Relaxed surfaces of Ti4GeSi7 (P-1)

Miller indices refer to the conventional cell with roughly a = 7.2 Å, b = 7.9 Å, c = 8.0 Å, alpha = 89.8°, beta = 63.2°, gamma = 63.0°. A slab's termination, or an adsorbate's site, needn't be the most stable one. Unless it was free, the lattice is the bulk crystal's, which may come from another functional.

A (010) slab with Ge8 beyond the crystal's formula (Ge12Si28Ti16), relaxed in r2SCAN:
56
Lattice="7.1517 0 0 3.5762 7.0793 0 0 0 30.0318" pbc="T T F"
Ge 4.394 5.656 7.114
Ge 8.124 5.661 7.113
Ge 4.466 3.007 7.209
Ge 8.051 3.011 7.209
Ge 6.258 6.202 8.702
Si 2.682 2.662 8.842
Si 6.258 2.672 8.836
Si 9.835 6.155 8.81
Ti 0.881 0.889 9.579
Ti 4.484 0.891 9.58
Ti 4.454 4.418 9.674
Ti 8.063 4.42 9.67
Si 2.682 0.883 11.566
Si 6.258 0.883 11.567
Si 4.469 2.644 11.578
Si 8.047 2.646 11.582
Si 2.675 4.423 11.612
Si 6.265 4.426 11.6
Si 4.469 6.201 11.572
Si 8.048 6.199 11.577
Ti 2.666 2.641 13.604
Ti 6.274 2.642 13.593
Ti 6.274 6.205 13.605
Ti 9.818 6.206 13.597
Si 0.907 0.874 14.17
Si 4.457 0.893 14.17
Ge 4.47 4.424 14.191
Si 8.046 4.424 14.244
Si 2.682 0.886 15.788
Ge 6.258 0.886 15.841
Si 2.67 4.437 15.862
Si 6.271 4.417 15.862
Ti 4.454 2.668 16.439
Ti 8.062 2.669 16.428
Ti 4.486 6.183 16.435
Ti 8.03 6.184 16.427
Si 0.901 0.887 18.42
Si 4.463 0.884 18.431
Si 2.681 2.664 18.449
Si 6.259 2.666 18.453
Si 4.47 4.427 18.465
Si 8.046 4.427 18.466
Si 6.257 6.19 18.455
Si 9.835 6.188 18.46
Ti 2.665 0.89 20.361
Ti 6.274 0.892 20.358
Ti 2.696 4.421 20.453
Ti 6.244 4.419 20.452
Si 4.47 2.638 21.196
Si 8.046 2.649 21.19
Si 4.469 6.235 21.222
Ge 8.046 6.188 21.329
Ge 2.677 2.299 22.823
Ge 6.263 2.303 22.823
Ge 6.181 6.729 22.918
Ge 9.911 6.733 22.918

A (010) slab with Ge7SiTi4 beyond the crystal's formula (Ge10Si22Ti16), relaxed in r2SCAN:
48
Lattice="7.1517 0 0 3.5762 7.0793 0 0 0 26.8196" pbc="T T F"
Ge 2.681 2.653 7.399
Ge 6.256 2.653 7.399
Ge 6.257 6.193 7.399
Ge 9.833 6.192 7.398
Ti 0.894 0.882 8.02
Ti 4.468 0.884 8.02
Ti 4.469 4.423 8.02
Ti 8.045 4.423 8.017
Si 2.681 0.883 9.991
Si 6.257 0.883 9.987
Si 4.469 2.651 9.988
Si 8.046 2.652 9.993
Si 2.675 4.424 9.986
Si 6.264 4.423 9.986
Si 4.47 6.195 9.988
Si 8.045 6.194 9.993
Ti 2.667 2.648 11.996
Ti 6.273 2.647 11.986
Ti 6.272 6.199 11.997
Ti 9.819 6.2 11.986
Si 0.908 0.875 12.573
Si 4.456 0.892 12.572
Ge 4.47 4.423 12.589
Si 8.046 4.424 12.638
Si 2.682 0.886 14.182
Ge 6.258 0.887 14.231
Si 2.669 4.435 14.247
Si 6.272 4.418 14.248
Ti 4.455 2.663 14.833
Ti 8.061 2.662 14.824
Ti 4.485 6.19 14.833
Ti 8.032 6.191 14.822
Si 0.901 0.886 16.834
Si 4.464 0.887 16.834
Si 2.683 2.658 16.827
Si 6.259 2.659 16.832
Si 4.471 4.427 16.833
Si 8.047 4.427 16.829
Si 6.259 6.195 16.826
Si 9.834 6.194 16.832
Ti 2.683 0.887 18.802
Ti 6.259 0.887 18.8
Ti 2.682 4.428 18.8
Ti 6.26 4.426 18.8
Ge 4.472 2.657 19.42
Ge 8.047 2.657 19.42
Ge 4.471 6.197 19.421
Ge 8.048 6.197 19.421

A (010) slab with Ge8Si8 beyond the crystal's formula (Ge10Si22Ti8), relaxed in r2SCAN:
40
Lattice="7.1517 0 0 3.5762 7.0793 0 0 0 25.5117" pbc="T T F"
Ge 0.899 0.879 7.525
Ge 4.465 0.891 7.525
Ge 4.471 4.425 7.527
Ge 8.046 4.425 7.52
Si 2.682 0.885 9.346
Si 6.258 0.885 9.335
Si 2.676 4.426 9.337
Si 6.264 4.424 9.338
Si 4.47 2.654 9.366
Si 8.046 2.655 9.362
Si 4.471 6.196 9.366
Si 8.046 6.195 9.362
Ti 6.275 2.648 11.302
Ti 2.665 2.651 11.313
Ti 6.275 6.199 11.313
Ti 9.817 6.202 11.302
Si 0.909 0.876 11.917
Si 4.455 0.894 11.917
Ge 4.47 4.425 11.949
Si 8.046 4.425 11.991
Si 2.682 0.885 13.521
Ge 6.258 0.885 13.563
Si 2.667 4.434 13.595
Si 6.273 4.416 13.595
Ti 4.453 2.662 14.21
Ti 8.063 2.659 14.199
Ti 4.488 6.188 14.21
Ti 8.029 6.19 14.198
Si 2.682 2.655 16.149
Si 6.258 2.656 16.146
Si 6.259 6.194 16.149
Si 9.834 6.193 16.145
Si 0.9 0.884 16.174
Si 4.464 0.886 16.174
Si 4.47 4.425 16.177
Si 8.046 4.425 16.166
Ge 2.682 0.885 17.992
Ge 6.258 0.885 17.985
Ge 2.677 4.431 17.987
Ge 6.263 4.419 17.987

A (010) slab with Ge5Si3Ti4 beyond the crystal's formula (Ge8Si24Ti16), relaxed in r2SCAN:
48
Lattice="7.1517 0 0 3.5762 7.0793 0 0 0 26.8196" pbc="T T F"
Ge 2.682 2.653 7.375
Ge 6.258 6.192 7.394
Ge 9.835 6.193 7.393
Si 6.258 2.653 7.583
Ti 0.89 0.891 8.02
Ti 4.474 0.893 8.019
Ti 4.475 4.413 8.019
Ti 8.042 4.414 8.017
Si 2.682 0.884 9.987
Si 6.258 0.884 9.988
Si 4.472 2.651 9.991
Si 8.045 2.652 9.996
Si 2.676 4.422 9.982
Si 6.265 4.422 9.988
Si 4.471 6.195 9.983
Si 8.046 6.194 9.989
Ti 2.667 2.648 11.998
Ti 6.273 2.647 11.986
Ti 6.273 6.201 11.996
Ti 9.819 6.198 11.985
Si 0.907 0.874 12.574
Si 4.457 0.891 12.572
Ge 4.47 4.424 12.589
Si 8.045 4.424 12.639
Si 2.683 0.886 14.181
Ge 6.258 0.886 14.231
Si 2.669 4.436 14.245
Si 6.271 4.419 14.248
Ti 4.455 2.663 14.833
Ti 8.061 2.662 14.822
Ti 4.485 6.191 14.834
Ti 8.031 6.189 14.823
Si 0.901 0.888 16.837
Si 4.463 0.888 16.832
Si 2.683 2.658 16.824
Si 6.257 2.659 16.828
Si 4.47 4.426 16.831
Si 8.046 4.426 16.832
Si 6.259 6.195 16.831
Si 9.834 6.194 16.836
Ti 2.686 0.896 18.803
Ti 6.253 0.897 18.8
Ti 2.686 4.419 18.8
Ti 6.254 4.417 18.801
Si 4.47 2.657 19.236
Ge 8.046 2.657 19.445
Ge 4.47 6.196 19.426
Ge 8.047 6.198 19.426

A (010) slab with Ge7SiTi4 beyond the crystal's formula (Ge14Si50Ti32), relaxed in r2SCAN:
96
Lattice="7.1517 0 0 0.0007 14.1586 0 0 0 26.8196" pbc="T T F"
Ge 6.257 2.661 7.383
Ge 6.257 6.194 7.394
Ge 6.258 9.726 7.382
Ge 2.682 13.273 7.375
Ge 6.259 13.272 7.406
Si 2.682 2.663 7.575
Si 2.683 6.193 7.565
Si 2.682 9.724 7.576
Ti 0.906 0.897 8.015
Ti 4.457 0.899 8.015
Ti 0.909 4.429 8.021
Ti 4.454 4.428 8.024
Ti 0.908 7.959 8.023
Ti 4.456 7.957 8.024
Ti 0.906 11.489 8.015
Ti 4.459 11.489 8.012
Si 2.682 0.886 9.991
Si 6.258 0.886 9.979
Si 0.896 2.654 9.992
Si 4.468 2.653 9.987
Si 2.675 4.424 9.995
Si 6.265 4.426 9.981
Si 0.895 6.195 9.995
Si 4.469 6.196 9.99
Si 2.682 7.963 9.997
Si 6.258 7.962 9.986
Si 0.896 9.73 9.987
Si 4.469 9.731 9.992
Si 2.689 11.501 9.987
Si 6.252 11.502 9.977
Si 0.894 13.275 9.976
Si 4.471 13.274 9.981
Ti 2.667 2.647 11.996
Ti 6.273 2.648 11.985
Ti 2.667 6.2 11.989
Ti 6.273 6.2 11.997
Ti 2.698 9.728 11.987
Ti 6.243 9.727 11.995
Ti 2.697 13.279 11.994
Ti 6.244 13.28 11.979
Si 0.907 0.874 12.574
Si 4.457 0.891 12.575
Si 0.894 4.423 12.64
Ge 4.47 4.423 12.59
Si 0.881 7.973 12.576
Si 4.484 7.955 12.575
Ge 0.893 11.504 12.589
Si 4.471 11.505 12.64
Si 2.681 0.884 14.18
Ge 6.259 0.885 14.231
Si 2.669 4.434 14.244
Si 6.272 4.417 14.244
Ge 2.682 7.966 14.23
Si 6.259 7.966 14.18
Si 2.695 11.498 14.245
Si 6.246 11.515 14.246
Ti 0.909 2.662 14.825
Ti 4.455 2.661 14.833
Ti 0.879 6.19 14.823
Ti 4.486 6.189 14.831
Ti 0.879 9.742 14.834
Ti 4.486 9.742 14.823
Ti 0.91 13.268 14.84
Ti 4.456 13.269 14.826
Si 0.901 0.887 16.842
Si 4.463 0.889 16.832
Si 2.684 2.659 16.827
Si 6.256 2.66 16.832
Si 0.895 4.428 16.834
Si 4.47 4.426 16.823
Si 2.683 6.194 16.829
Si 6.258 6.194 16.825
Si 0.888 7.964 16.838
Si 4.477 7.965 16.825
Si 2.685 9.736 16.832
Si 6.257 9.735 16.827
Si 0.895 11.504 16.841
Si 4.471 11.503 16.828
Si 2.683 13.274 16.838
Si 6.259 13.273 16.844
Ti 2.694 0.9 18.807
Ti 6.247 0.901 18.805
Ti 2.697 4.432 18.796
Ti 6.244 4.43 18.796
Ti 2.698 7.961 18.796
Ti 6.244 7.961 18.799
Ti 2.695 11.491 18.805
Ti 6.247 11.493 18.804
Si 4.47 2.665 19.243
Si 4.471 9.726 19.245
Si 4.47 6.196 19.255
Ge 0.894 2.664 19.438
Ge 0.896 6.196 19.425
Ge 0.895 9.728 19.437
Ge 0.895 13.276 19.413
Ge 4.472 13.275 19.445

A (010) slab with Ge3Si5Ti4 beyond the crystal's formula (Ge6Si26Ti16), relaxed in r2SCAN:
48
Lattice="7.1517 0 0 3.5762 7.0793 0 0 0 26.8196" pbc="T T F"
Ge 6.258 6.196 7.391
Ge 9.835 6.195 7.391
Si 2.683 2.656 7.557
Si 6.258 2.656 7.557
Ti 0.895 0.901 8.023
Ti 4.469 0.903 8.023
Ti 4.471 4.409 8.024
Ti 8.047 4.409 8.021
Si 2.682 0.887 9.99
Si 6.258 0.887 9.988
Si 4.47 2.653 9.997
Si 8.047 2.654 10.002
Si 2.676 4.424 9.986
Si 6.265 4.424 9.987
Si 4.471 6.198 9.981
Si 8.046 6.196 9.986
Ti 2.667 2.649 11.998
Ti 6.273 2.649 11.988
Ti 6.273 6.201 11.995
Ti 9.819 6.201 11.985
Si 0.908 0.875 12.574
Si 4.457 0.893 12.574
Ge 4.47 4.427 12.589
Si 8.046 4.426 12.639
Si 2.682 0.884 14.181
Ge 6.258 0.883 14.23
Si 2.669 4.435 14.245
Si 6.271 4.417 14.245
Ti 4.455 2.661 14.831
Ti 8.061 2.661 14.821
Ti 4.486 6.188 14.835
Ti 8.031 6.188 14.825
Si 0.901 0.886 16.833
Si 4.463 0.886 16.833
Si 2.682 2.656 16.818
Si 6.258 2.657 16.823
Si 4.47 4.423 16.832
Si 8.046 4.423 16.829
Si 6.258 6.193 16.834
Si 9.834 6.192 16.839
Ti 2.681 0.901 18.799
Ti 6.257 0.901 18.796
Ti 2.681 4.409 18.797
Ti 6.259 4.407 18.796
Si 4.47 2.654 19.262
Si 8.045 2.654 19.263
Ge 4.469 6.194 19.428
Ge 8.046 6.194 19.429

A (010) slab with Ge18Si6Ti8 beyond the crystal's formula (Ge20Si20Ti16), relaxed in r2SCAN:
56
Lattice="7.1517 0 0 3.5762 7.0793 0 0 0 28.3696" pbc="T T F"
Ge 6.258 0.887 6.796
Ge 2.682 4.414 6.825
Ge 6.259 4.439 6.824
Ge 2.682 0.887 6.857
Ge 4.474 2.648 7.409
Ge 8.043 2.658 7.431
Ge 4.467 6.205 7.409
Ge 8.05 6.195 7.432
Ti 2.665 2.649 9.437
Ti 6.276 2.647 9.423
Ti 6.275 6.202 9.437
Ti 9.817 6.205 9.425
Si 0.907 0.873 9.868
Si 4.458 0.899 9.869
Ge 4.47 4.426 9.864
Si 8.047 4.426 9.952
Si 2.682 0.885 11.525
Ge 6.258 0.886 11.581
Si 2.674 4.433 11.582
Si 6.267 4.418 11.581
Ti 4.456 2.661 12.202
Ti 8.06 2.664 12.193
Ti 4.485 6.188 12.201
Ti 8.032 6.187 12.194
Si 0.899 0.887 14.195
Si 4.464 0.889 14.19
Si 2.682 2.657 14.176
Si 6.258 2.658 14.182
Si 4.471 4.423 14.194
Si 8.046 4.422 14.188
Si 6.253 6.193 14.175
Si 9.84 6.191 14.179
Ti 2.668 0.892 16.168
Ti 6.272 0.893 16.175
Ti 2.696 4.419 16.168
Ti 6.244 4.416 16.177
Si 4.479 2.647 16.787
Si 8.037 2.663 16.789
Si 4.47 6.195 16.845
Ge 8.046 6.195 16.789
Si 6.258 2.654 18.418
Ge 2.682 2.655 18.506
Si 6.246 6.207 18.501
Si 9.846 6.181 18.501
Ti 0.877 0.878 18.933
Ti 4.487 0.875 18.945
Ti 4.487 4.431 18.933
Ti 8.029 4.433 18.946
Ge 6.255 0.886 20.938
Ge 6.261 4.422 20.939
Ge 2.686 0.875 20.961
Ge 2.678 4.432 20.961
Ge 8.045 2.641 21.545
Ge 4.471 2.666 21.545
Ge 4.47 6.193 21.512
Ge 8.046 6.193 21.574
